Relaxed structures from a DFT study of one Au atom on free-standing pristine monolayer 1H-NbS2

They can include metastable forms and reference structures, such as a clean host or a free molecule. Learned potentials proposed many of the starting structures, and made any amorphous part.

A slab (AuNb16S32), relaxed in rev-vdW-DF2:
49
Lattice="13.3287 0 0 -6.6643 11.543 0 0 0 17" pbc="T T F"
S 1.662 0.995 5.891
S 5.01 0.973 5.892
S 8.309 0.974 5.892
S 11.657 0.997 5.889
S -0.004 3.848 5.905
S 6.661 3.832 5.891
S 3.322 3.853 5.948
S 10 3.854 5.945
S -1.671 6.736 5.903
S 1.663 6.737 5.906
S 4.968 6.72 5.89
S 8.356 6.718 5.887
S -3.307 9.605 5.887
S -0.004 9.613 5.946
S 3.3 9.607 5.889
S 6.659 9.622 6.049
Nb 0 1.926 7.468
Nb 3.359 1.877 7.477
Nb 6.663 1.925 7.478
Nb 9.972 1.879 7.475
Nb -1.636 4.828 7.483
Nb 1.636 4.826 7.483
Nb 5.052 4.808 7.476
Nb 8.281 4.809 7.475
Nb 6.672 7.556 7.45
Nb -3.33 7.694 7.468
Nb -0.002 7.66 7.483
Nb 3.331 7.694 7.468
Nb -4.874 10.645 7.451
Nb -1.692 10.624 7.476
Nb 1.693 10.626 7.475
Nb 4.876 10.652 7.451
S 6.661 9.621 8.878
S 1.664 0.975 9.048
S 11.656 0.976 9.049
S 3.33 3.849 9.011
S 9.992 3.849 9.012
S 4.987 6.728 9.046
S 8.337 6.726 9.05
S -0.003 9.622 9.012
S 3.317 9.617 9.048
S 5.01 0.972 9.063
S 8.311 0.973 9.062
S -0.005 3.832 9.055
S 6.662 3.833 9.063
S -1.686 6.744 9.056
S 1.677 6.745 9.054
S -3.323 9.617 9.05
Au 6.666 9.615 11.113

A slab (AuNb16S32), relaxed in rev-vdW-DF2:
49
Lattice="13.3287 0 0 -6.6643 11.543 0 0 0 17" pbc="T T F"
S 3.336 3.813 6.219
S 9.987 3.814 6.222
S -0.009 9.585 6.224
S 6.663 9.575 6.218
S 1.666 0.923 6.331
S 4.983 0.924 6.261
S 8.334 0.924 6.261
S 11.66 0.926 6.336
S -0.004 3.809 6.336
S 6.661 3.825 6.257
S -1.665 6.691 6.261
S 1.656 6.69 6.264
S 5.01 6.688 6.256
S 8.314 6.689 6.257
S -3.341 9.593 6.261
S 3.33 9.592 6.264
Nb 3.355 1.948 7.833
Nb 6.662 1.907 7.809
Nb 9.968 1.946 7.83
Nb -1.733 4.765 7.83
Nb 1.739 4.756 7.83
Nb 4.972 4.755 7.82
Nb 8.358 4.755 7.82
Nb -3.353 7.648 7.809
Nb 3.358 7.642 7.808
Nb 0 7.684 7.811
Nb 6.665 7.687 7.819
Nb -5.042 10.491 7.833
Nb -1.646 10.53 7.813
Nb 1.642 10.528 7.811
Nb 5.048 10.486 7.83
Nb 0.009 1.88 7.862
S 1.788 0.852 9.415
S 5.011 0.921 9.375
S 8.309 0.921 9.371
S 11.543 0.859 9.404
S 3.349 3.821 9.439
S 6.661 3.818 9.377
S 9.975 3.821 9.435
S -0.004 3.944 9.404
S -1.675 6.714 9.371
S 1.666 6.713 9.368
S 5.004 6.692 9.377
S 8.321 6.693 9.376
S -3.324 9.57 9.375
S -0.007 9.584 9.4
S 3.316 9.571 9.368
S 6.662 9.56 9.439
Au 0.006 1.881 10.782

A slab (AuNb16S32), relaxed in rev-vdW-DF2:
49
Lattice="13.3287 0 0 -6.6643 11.543 0 0 0 17" pbc="T T F"
S 1.686 0.97 6.219
S 8.34 0.97 6.219
S -1.655 6.741 6.22
S 5.013 6.733 6.219
S 5.013 0.982 6.257
S 11.675 0.967 6.335
S 0.006 3.847 6.262
S 3.359 3.846 6.256
S 6.666 3.846 6.257
S 10.017 3.846 6.259
S 1.682 6.749 6.262
S 8.34 6.75 6.261
S -3.33 9.624 6.26
S 0.023 9.623 6.259
S 3.347 9.627 6.334
S 6.681 9.624 6.332
Nb 0.088 1.915 7.829
Nb 3.325 1.911 7.818
Nb 6.713 1.909 7.819
Nb 9.946 1.922 7.83
Nb -1.65 4.843 7.81
Nb 1.705 4.801 7.807
Nb 5.017 4.843 7.818
Nb 8.333 4.802 7.807
Nb 3.395 7.645 7.829
Nb 6.64 7.647 7.831
Nb -3.289 7.684 7.811
Nb -0.009 7.686 7.81
Nb -4.956 10.647 7.831
Nb -1.646 10.604 7.807
Nb 1.654 10.647 7.83
Nb 5.022 10.581 7.861
S 1.699 0.978 9.436
S 5.012 0.975 9.374
S 8.327 0.978 9.437
S 11.675 1.101 9.404
S 3.353 3.849 9.374
S 6.672 3.85 9.373
S 0.017 3.87 9.368
S 10.006 3.87 9.372
S -1.654 6.74 9.402
S 1.667 6.728 9.368
S 5.012 6.717 9.436
S 8.357 6.727 9.372
S -3.301 9.62 9.372
S -0.003 9.62 9.372
S 3.23 9.559 9.404
S 6.802 9.554 9.412
Au 5.02 10.584 10.781

A slab (AuNb16S32), relaxed in rev-vdW-DF2:
49
Lattice="13.3287 0 0 -6.6643 11.543 0 0 0 17" pbc="T T F"
S 13.066 0.03 5.208
Nb 6.471 11.393 7.361
S 6.996 9.198 7.923
S 1.587 0.929 8.428
S 11.36 0.959 8.417
S 3.239 3.789 8.427
S 4.877 6.682 8.406
S 4.922 0.911 8.516
S -0.11 3.804 8.471
S 6.563 3.768 8.488
S 9.875 3.756 8.524
S 8.294 6.569 8.46
S -1.718 6.677 8.523
S 1.537 6.704 8.484
S -3.306 9.576 8.453
S 8.22 0.88 8.63
S -0.01 9.59 8.572
Nb 6.634 7.683 9.91
Nb -5.107 10.384 9.925
Nb -0.182 1.9 10.02
Nb 3.247 1.918 10.034
Nb 1.604 4.72 10.017
Nb 4.874 4.716 10.013
Nb -3.441 7.666 10.016
Nb 6.51 1.924 10.119
Nb -1.782 4.735 10.06
Nb 8.202 4.729 10.071
Nb 3.262 7.404 10.055
Nb -0.079 7.669 10.109
Nb -1.75 10.55 10.085
Nb 9.873 1.946 10.191
Au 5.202 10.724 10.176
Nb 1.357 10.676 10.289
S 3.239 9.536 11.064
S 1.523 0.846 11.491
S 4.833 0.924 11.643
S -0.075 3.795 11.584
S 3.227 3.786 11.613
S 6.518 3.844 11.643
S 1.575 6.632 11.643
S -1.783 6.683 11.605
S 4.961 6.665 11.572
S 8.204 6.706 11.552
S 6.684 9.468 11.577
S -3.462 9.589 11.571
S 9.876 3.87 11.687
S 8.162 1.005 11.792
S 11.551 1.148 11.773
S -0.182 9.56 11.767

A slab (AuNb16S32), relaxed in rev-vdW-DF2:
49
Lattice="13.3287 0 0 -6.6643 11.543 0 0 0 17" pbc="T T F"
S 4.748 10.458 5.581
Nb 6.205 11.284 7.155
Au 3.734 9.853 7.676
S 6.841 9.337 8.134
S 1.523 0.883 8.162
S 4.936 0.914 8.198
S 11.505 1.23 8.185
S -0.068 3.825 8.224
S 3.256 3.817 8.193
S 6.602 3.808 8.233
S -1.745 6.69 8.247
S 1.595 6.7 8.174
S 4.959 6.674 8.234
S -3.373 9.577 8.215
S -0.052 9.577 8.179
S 8.266 0.957 8.256
S 9.905 3.848 8.286
S 8.292 6.648 8.272
Nb 3.297 1.912 9.745
Nb 6.516 1.919 9.806
Nb -0.103 1.955 9.849
Nb 4.92 4.682 9.797
Nb -1.691 4.797 9.824
Nb 1.589 4.77 9.778
Nb 3.255 7.484 9.751
Nb -3.368 7.685 9.815
Nb -0.028 7.676 9.77
Nb -5.028 10.465 9.831
Nb -1.731 10.542 9.779
Nb 1.448 10.617 9.768
Nb 9.878 1.964 9.9
Nb 8.223 4.756 9.857
Nb 6.634 7.584 9.867
S 3.642 9.791 10.074
S 1.584 0.91 11.3
S 4.884 0.91 11.345
S 11.581 0.976 11.294
S 3.232 3.778 11.346
S 6.617 9.571 11.262
S 8.217 0.907 11.386
S -0.031 3.843 11.392
S 6.559 3.792 11.404
S 9.941 3.87 11.419
S -1.708 6.718 11.361
S 1.619 6.714 11.352
S 4.901 6.669 11.365
S 8.306 6.696 11.406
S -3.356 9.601 11.382
S -0.042 9.584 11.36

A slab (AuNb16S32), relaxed in rev-vdW-DF2:
49
Lattice="13.3287 0 0 -6.6643 11.543 0 0 0 17" pbc="T T F"
Au 3.334 7.696 6.219
S 1.67 0.96 7.626
S 4.988 0.961 7.627
S 8.323 0.981 7.628
S 11.663 0.981 7.631
S -0.016 3.838 7.632
S 3.329 3.828 7.564
S 6.673 3.838 7.629
S 9.991 3.851 7.597
S -1.686 6.73 7.627
S 1.546 6.669 7.595
S 5.117 6.665 7.587
S 8.343 6.731 7.628
S -3.336 9.628 7.628
S -0.022 9.631 7.561
S 6.68 9.631 7.563
S 3.328 9.756 7.594
Nb 3.338 7.693 9.138
Nb 0.021 1.911 9.193
Nb 6.649 1.912 9.193
Nb 3.332 1.954 9.183
Nb 9.996 1.955 9.189
Nb -1.693 4.795 9.189
Nb 1.712 4.755 9.171
Nb 4.956 4.759 9.169
Nb 8.357 4.795 9.189
Nb -3.33 7.713 9.192
Nb -0.029 7.758 9.168
Nb 6.687 7.758 9.168
Nb -5.026 10.566 9.182
Nb -1.633 10.562 9.181
Nb 1.597 10.575 9.168
Nb 5.069 10.569 9.17
S 1.675 0.956 10.745
S 4.983 0.957 10.743
S 8.334 0.956 10.739
S 11.651 0.958 10.737
S -0.002 3.859 10.737
S 6.656 3.861 10.739
S -1.66 6.733 10.739
S 1.663 6.737 10.664
S 4.996 6.735 10.669
S 8.315 6.734 10.739
S -3.335 9.635 10.741
S 3.328 9.621 10.664
S 3.33 3.844 10.781
S 9.99 3.851 10.779
S -0.007 9.623 10.781
S 6.666 9.623 10.781

A slab (AuNb16S32), relaxed in rev-vdW-DF2:
49
Lattice="13.3287 0 0 -6.6643 11.543 0 0 0 17" pbc="T T F"
S 4.984 0.97 6.219
S 11.636 0.97 6.221
S 1.641 6.741 6.222
S 8.309 6.732 6.219
S 1.644 0.967 6.336
S 8.309 0.982 6.259
S -0.015 3.846 6.262
S 3.303 3.847 6.265
S 6.656 3.846 6.257
S 9.963 3.845 6.259
S -1.693 6.749 6.262
S 4.978 6.749 6.265
S -3.351 9.623 6.331
S -0.033 9.623 6.262
S 3.32 9.623 6.262
S 6.643 9.626 6.336
Nb -0.086 1.921 7.832
Nb 3.386 1.914 7.83
Nb 6.621 1.913 7.82
Nb 10.01 1.909 7.821
Nb -1.701 4.802 7.809
Nb 1.646 4.844 7.812
Nb 5.002 4.8 7.809
Nb 8.313 4.844 7.82
Nb -3.394 7.647 7.832
Nb 6.694 7.644 7.831
Nb 0.007 7.683 7.812
Nb 3.287 7.684 7.813
Nb -1.661 10.649 7.831
Nb 1.649 10.605 7.809
Nb 4.952 10.647 7.832
Nb -5.009 10.581 7.861
S 4.996 0.978 9.438
S 8.308 0.975 9.376
S 11.623 0.978 9.439
S 1.644 1.101 9.405
S 6.65 3.849 9.377
S 9.969 3.85 9.376
S -0.026 3.87 9.373
S 3.314 3.87 9.369
S -1.676 6.727 9.373
S 1.642 6.741 9.404
S 4.964 6.728 9.37
S 8.31 6.717 9.439
S -3.229 9.553 9.412
S -0.005 9.62 9.372
S 3.294 9.62 9.373
S 6.528 9.559 9.406
Au -5.008 10.583 10.781

A slab (AuNb16S32), relaxed in rev-vdW-DF2:
49
Lattice="13.3287 0 0 -6.6643 11.543 0 0 0 17" pbc="T T F"
Au 0.004 1.883 6.217
S 1.787 0.852 7.585
S 5.011 0.92 7.627
S 8.309 0.921 7.628
S 11.543 0.859 7.594
S 3.349 3.821 7.56
S 6.661 3.818 7.625
S 9.974 3.821 7.563
S -0.004 3.944 7.596
S -1.675 6.713 7.629
S 1.666 6.713 7.633
S 5.004 6.691 7.625
S 8.321 6.692 7.626
S -3.324 9.569 7.627
S -0.007 9.584 7.6
S 3.316 9.57 7.632
S 6.662 9.56 7.561
Nb 0.009 1.879 9.137
Nb 3.355 1.948 9.167
Nb 6.663 1.907 9.192
Nb 9.967 1.946 9.168
Nb -1.735 4.764 9.17
Nb 1.74 4.754 9.17
Nb 4.971 4.754 9.182
Nb 8.359 4.754 9.181
Nb -3.351 7.647 9.193
Nb 3.357 7.642 9.193
Nb -0.001 7.684 9.19
Nb 6.665 7.687 9.182
Nb -5.042 10.492 9.167
Nb -1.644 10.528 9.188
Nb 1.642 10.528 9.189
Nb 5.047 10.487 9.169
S 1.666 0.923 10.669
S 4.982 0.924 10.739
S 8.335 0.924 10.739
S 11.659 0.926 10.663
S -0.005 3.808 10.664
S 6.661 3.825 10.744
S -1.665 6.689 10.74
S 1.655 6.689 10.736
S 5.01 6.688 10.745
S 8.314 6.688 10.744
S -3.341 9.593 10.74
S 3.331 9.591 10.736
S 3.335 3.812 10.783
S 9.987 3.813 10.78
S -0.008 9.586 10.777
S 6.662 9.576 10.781

A slab (AuNb16S32), relaxed in rev-vdW-DF2:
49
Lattice="13.3287 0 0 -6.6643 11.543 0 0 0 17" pbc="T T F"
Au -5.028 10.598 6.218
S 4.98 0.994 7.564
S 8.292 0.991 7.629
S 11.608 0.994 7.561
S 1.628 1.118 7.593
S -0.042 3.886 7.628
S 3.298 3.886 7.632
S 6.634 3.865 7.627
S 9.953 3.866 7.629
S -1.692 6.744 7.629
S 4.948 6.744 7.631
S 8.293 6.733 7.564
S 1.627 6.756 7.598
S -3.247 9.57 7.59
S -0.022 9.636 7.63
S 3.278 9.636 7.628
S 6.51 9.574 7.594
Nb -5.029 10.599 9.138
Nb -0.101 1.937 9.169
Nb 3.367 1.932 9.171
Nb 6.603 1.928 9.183
Nb 9.998 1.923 9.181
Nb -1.713 4.818 9.193
Nb 4.984 4.818 9.193
Nb 1.631 4.859 9.19
Nb 8.296 4.861 9.183
Nb -3.409 7.663 9.17
Nb -0.007 7.699 9.19
Nb 3.272 7.701 9.19
Nb 6.674 7.66 9.171
Nb 1.636 10.618 9.193
Nb -1.677 10.664 9.17
Nb 4.936 10.663 9.169
S 1.627 0.983 10.665
S 8.294 0.998 10.741
S -0.031 3.861 10.741
S 3.287 3.862 10.738
S 6.639 3.862 10.745
S 9.947 3.861 10.741
S -1.709 6.766 10.74
S 4.963 6.765 10.739
S -3.369 9.64 10.668
S -0.05 9.64 10.74
S 3.305 9.639 10.741
S 6.627 9.642 10.665
S 4.965 0.986 10.782
S 11.622 0.985 10.781
S 8.293 6.75 10.782
S 1.626 6.757 10.78
